Relaxed structures: CaLa2Se4

In CaLa2Se4, one Ca atom in 4 was replaced by Na, Ag or Bi. All runs used one cell of 28 atoms, in which the atoms and the lattice relaxed.

CaLa2Se4 (P2/m), relaxed in r2SCAN+rVV10:
{"group": "P2/m", "cell": {"a": 7.152, "b": 4.352, "c": 7.448, "beta": 108.94}, "sites": [["Ca", "1a", 0, 0, 0], ["La", "1e", 0.5, 0.5, 0], ["La", "1g", 0.5, 0, 0.5], ["Se", "2m", 0.259, 0, 0.76], ["Se", "2n", 0.2451, 0.5, 0.2513]]}

Na substituting for Ca in CaLa2Se4 (P2/m), 1 in 4, relaxed in r2SCAN:
{"group": "C2/m", "cell": {"a": 16.972, "b": 8.793, "c": 12.039, "beta": 92.96}, "sites": [["Ca", "2b", 0, 0.5, 0], ["Ca", "4i", 0.2498, 0.5, 0.5019], ["La", "2c", 0, 0, 0.5], ["La", "2d", 0, 0.5, 0.5], ["La", "4i", 0.2448, 0, 0.9944], ["La", "8j", 0.1224, 0.2489, 0.247], ["Na", "2a", 0, 0, 0], ["Se", "4i", 0.0038, 0.5, 0.2507], ["Se", "4i", 0.0046, 0, 0.2548], ["Se", "4i", 0.2419, 0, 0.2488], ["Se", "4i", 0.243, 0.5, 0.2553], ["Se", "8j", 0.1257, 0.2512, 0.4994], ["Se", "8j", 0.1271, 0.2599, 0.9997]]}

Na substituting for Ca in CaLa2Se4 (P2/m), 1 in 4, relaxed in PBEsol:
{"group": "C2/m", "cell": {"a": 16.705, "b": 8.689, "c": 11.871, "beta": 93.45}, "sites": [["Ca", "2b", 0, 0.5, 0], ["Ca", "4i", 0.2496, 0.5, 0.5025], ["La", "2c", 0, 0, 0.5], ["La", "2d", 0, 0.5, 0.5], ["La", "4i", 0.2442, 0, 0.9938], ["La", "8j", 0.1222, 0.2489, 0.2467], ["Na", "2a", 0, 0, 0], ["Se", "4i", 0.0027, 0.5, 0.2505], ["Se", "4i", 0.0036, 0, 0.2546], ["Se", "4i", 0.2425, 0, 0.248], ["Se", "4i", 0.2435, 0.5, 0.2559], ["Se", "8j", 0.1258, 0.2511, 0.5003], ["Se", "8j", 0.127, 0.2605, 0.9982]]}

Na substituting for Ca in CaLa2Se4 (P2/m), 1 in 4, relaxed in r2SCAN+rVV10:
{"group": "C2/m", "cell": {"a": 16.798, "b": 8.751, "c": 11.963, "beta": 93.4}, "sites": [["Ca", "2b", 0, 0.5, 0], ["Ca", "4i", 0.2498, 0.5, 0.5021], ["La", "2c", 0, 0, 0.5], ["La", "2d", 0, 0.5, 0.5], ["La", "4i", 0.2446, 0, 0.9942], ["La", "8j", 0.122, 0.2487, 0.2466], ["Na", "2a", 0, 0, 0], ["Se", "4i", 0.0021, 0.5, 0.2501], ["Se", "4i", 0.0026, 0, 0.2535], ["Se", "4i", 0.2431, 0, 0.249], ["Se", "4i", 0.244, 0.5, 0.2558], ["Se", "8j", 0.1262, 0.2594, 0.9981], ["Se", "8j", 0.1262, 0.251, 0.5003]]}

Ag substituting for Ca in CaLa2Se4 (P2/m), 1 in 4, relaxed in r2SCAN:
28
Lattice="0 8.8021 0 -5.1996 -4.4011 -6.6844 -9.8634 0 6.6112" pbc="T T T"
Se -7.626 0.005 -4.994
La -6.351 -2.212 -3.454
La -6.351 2.222 -3.454
La -2.613 0.005 -3.15
Se -5.16 4.407 -1.817
Se -8.838 -2.205 -1.704
Se -5.248 0.005 -1.745
Se -8.838 2.216 -1.704
Se -12.644 4.407 -1.67
Se -1.362 2.297 -1.591
Se -1.362 6.516 -1.591
Ag -0.329 0.005 -0.26
Ca -15.02 0.005 -0.028
Ca -7.592 0.005 -0.011
Ca -7.517 4.407 -0.029
Se -13.676 -2.09 1.627
Se -2.442 0.005 1.632
Se -13.676 2.101 1.627
Se -6.253 2.203 1.645
Se -6.253 6.61 1.645
Se -9.843 4.407 1.742
Se -9.922 0.005 1.794
La -12.481 4.407 3.126
La -4.957 0.005 3.317
La -4.934 4.407 3.301
La -8.707 2.18 3.431
La -8.707 6.633 3.431
Se -7.416 4.407 4.952

Ag substituting for Ca in CaLa2Se4 (P2/m), 1 in 4, relaxed in PBEsol:
28
Lattice="0 8.6981 0 -5.1501 -4.3491 -6.5363 -9.7355 0 6.4384" pbc="T T T"
Se -7.537 0.005 -4.931
La -6.283 -2.191 -3.412
La -6.283 2.202 -3.412
La -2.592 0.005 -2.993
Se -5.112 4.354 -1.771
Se -8.768 -2.183 -1.706
Se -12.434 0.005 -1.707
Se -5.228 0.005 -1.702
Se -8.768 2.194 -1.706
Se -12.5 4.354 -1.601
Se -1.345 2.276 -1.486
Se -1.345 6.433 -1.486
Ca -7.466 4.354 -0.061
Ca -14.782 0.005 -0.028
Ca -7.564 0.005 -0.039
Se -2.405 0.005 1.522
Se -13.461 -2.06 1.583
Se -13.461 2.071 1.583
Se -6.194 2.17 1.56
Se -6.194 6.539 1.56
Se -9.738 4.354 1.693
Se -9.841 0.005 1.756
La -12.323 4.354 3.074
La -4.899 0.005 3.189
La -4.872 4.354 3.16
La -8.602 2.152 3.354
La -8.602 6.557 3.354
Ag -9.966 0.005 6.12

Ag substituting for Ca in CaLa2Se4 (P2/m), 1 in 4, relaxed in r2SCAN+rVV10:
28
Lattice="0 8.7585 0 -5.1631 -4.3793 -6.5805 -9.8198 0 6.5285" pbc="T T T"
Ca -5.133 0.005 -6.544
Se -7.6 0.005 -4.945
La -6.32 -2.204 -3.412
La -6.32 2.215 -3.412
La -2.597 0.005 -3.08
Se -5.121 4.385 -1.768
Se -8.798 -2.196 -1.661
Se -12.537 0.005 -1.665
Se -5.221 0.005 -1.702
Se -8.798 2.207 -1.661
Se -12.563 4.385 -1.581
Se -1.364 2.28 -1.544
Se -1.364 6.489 -1.544
Ag -0.161 0.005 -0.15
Ca -7.568 0.005 -0.006
Ca -7.481 4.385 -0.024
Se -13.608 -2.091 1.581
Se -2.44 0.005 1.558
Se -13.608 2.102 1.581
Se -6.227 2.187 1.613
Se -6.227 6.582 1.613
Se -9.803 4.385 1.711
Se -9.897 0.005 1.767
La -12.418 4.385 3.097
La -4.936 0.005 3.268
La -4.919 4.385 3.253
La -8.672 2.169 3.401
La -8.672 6.6 3.401

Bi substituting for Ca in CaLa2Se4 (P2/m), 1 in 4, spin-polarized, relaxed in r2SCAN:
{"group": "C2/m", "cell": {"a": 17.006, "b": 8.769, "c": 11.941, "beta": 92.47}, "sites": [["Bi", "2a", 0, 0, 0], ["Ca", "2b", 0, 0.5, 0], ["Ca", "4i", 0.2497, 0.5, 0.5023], ["La", "2c", 0, 0, 0.5], ["La", "2d", 0, 0.5, 0.5], ["La", "4i", 0.2442, 0, 0.9962], ["La", "8j", 0.1252, 0.2518, 0.2497], ["Se", "4i", 0.0032, 0, 0.2472], ["Se", "4i", 0.0055, 0.5, 0.2499], ["Se", "4i", 0.2431, 0, 0.2466], ["Se", "4i", 0.2452, 0.5, 0.2522], ["Se", "8j", 0.1228, 0.2572, 0.9963], ["Se", "8j", 0.1258, 0.2487, 0.5012]]}

Bi substituting for Ca in CaLa2Se4 (P2/m), 1 in 4, spin-polarized, relaxed in PBEsol:
{"group": "C2/m", "cell": {"a": 16.775, "b": 8.632, "c": 11.79, "beta": 92.59}, "sites": [["Bi", "2a", 0, 0, 0], ["Ca", "2b", 0, 0.5, 0], ["Ca", "4i", 0.2497, 0.5, 0.5018], ["La", "2c", 0, 0, 0.5], ["La", "2d", 0, 0.5, 0.5], ["La", "4i", 0.2462, 0, 0.9974], ["La", "8j", 0.1256, 0.2516, 0.2502], ["Se", "4i", 0.0027, 0, 0.2481], ["Se", "4i", 0.0049, 0.5, 0.2495], ["Se", "4i", 0.2447, 0, 0.247], ["Se", "4i", 0.2464, 0.5, 0.2513], ["Se", "8j", 0.1225, 0.2542, 0.9951], ["Se", "8j", 0.126, 0.2489, 0.5027]]}

Bi substituting for Ca in CaLa2Se4 (P2/m), 1 in 4, spin-polarized, relaxed in r2SCAN+rVV10:
{"group": "C2/m", "cell": {"a": 16.854, "b": 8.729, "c": 11.879, "beta": 92.66}, "sites": [["Bi", "2a", 0, 0, 0], ["Ca", "2b", 0, 0.5, 0], ["Ca", "4i", 0.2496, 0.5, 0.5024], ["La", "2c", 0, 0, 0.5], ["La", "2d", 0, 0.5, 0.5], ["La", "4i", 0.2442, 0, 0.9961], ["La", "8j", 0.1252, 0.2518, 0.2498], ["Se", "4i", 0.0018, 0, 0.2472], ["Se", "4i", 0.0042, 0.5, 0.2494], ["Se", "4i", 0.2444, 0, 0.2469], ["Se", "4i", 0.2465, 0.5, 0.2528], ["Se", "8j", 0.1226, 0.2575, 0.9952], ["Se", "8j", 0.1262, 0.2488, 0.5023]]}
